Relaxed crystal structures

YOCl (R-3m), relaxed in HSEsol:
{"group": "R-3m", "cell": {"a": 3.759, "c": 29.202}, "sites": [["Y", "6c", 0, 0, 0.2149], ["O", "6c", 0, 0, 0.1379], ["Cl", "6c", 0, 0, 0.393]]}

YOCl (Pmmn), relaxed in r2SCAN:
{"group": "Pmmn", "origin": 2, "cell": {"a": 3.776, "b": 4.168, "c": 8.606}, "sites": [["Y", "2b", 0.25, 0.75, 0.1224], ["O", "2a", 0.25, 0.25, 0.0302], ["Cl", "2a", 0.25, 0.25, 0.6572]]}

YAlO3 (Ia-3), relaxed in r2SCAN:
{"group": "Ia-3", "cell": {"a": 12.312}, "sites": [["Y", "24d", 0.1286, 0, 0.25], ["Y", "8a", 0, 0, 0], ["Al", "8b", 0.25, 0.25, 0.25], ["Al", "24d", 0.3714, 0, 0.25], ["O", "48e", 0.9678, 0.0626, 0.1636], ["O", "48e", 0.7986, 0.2203, 0.1012]]}

LaYO3 (R3c), relaxed in HSEsol:
{"group": "R3c", "cell": {"a": 5.951, "c": 14.952}, "sites": [["La", "6a", 0, 0, 0.286], ["Y", "6a", 0, 0, 0.0113], ["O", "18b", 0.0635, 0.3624, 0.0764]]}

YOBr (P4/nmm), relaxed in PBE0:
{"group": "P4/nmm", "origin": 2, "cell": {"a": 3.831, "c": 9.151}, "sites": [["Y", "2c", 0.25, 0.25, 0.1222], ["O", "2a", 0.75, 0.25, 0], ["Br", "2c", 0.25, 0.25, 0.6954]]}

YOBr (C2/m), relaxed in r2SCAN:
{"group": "C2/m", "cell": {"a": 12.759, "b": 3.821, "c": 11.034, "beta": 94.94}, "sites": [["Y", "4i", 0.5893, 0, 0.2197], ["Y", "4i", 0.8648, 0, 0.04], ["O", "4i", 0.0368, 0, 0.1218], ["O", "4i", 0.6836, 0, 0.0583], ["Br", "4i", 0.3645, 0, 0.2468], ["Br", "4i", 0.1285, 0, 0.4086]]}

YHO (P21/c), relaxed in PBE0:
{"group": "P2_1/c", "cell": {"a": 5.487, "b": 5.504, "c": 5.568, "beta": 98.89}, "sites": [["Y", "4e", 0.3037, 0.0219, 0.2163], ["O", "4e", 0.4704, 0.7519, 0.4917], ["H", "4e", 0.0544, 0.3169, 0.3674]]}

YOF (F-43m), relaxed in PBE0:
{"group": "F-43m", "cell": {"a": 5.375}, "sites": [["Y", "4a", 0, 0, 0], ["O", "4c", 0.25, 0.25, 0.25], ["F", "4d", 0.75, 0.75, 0.75]]}
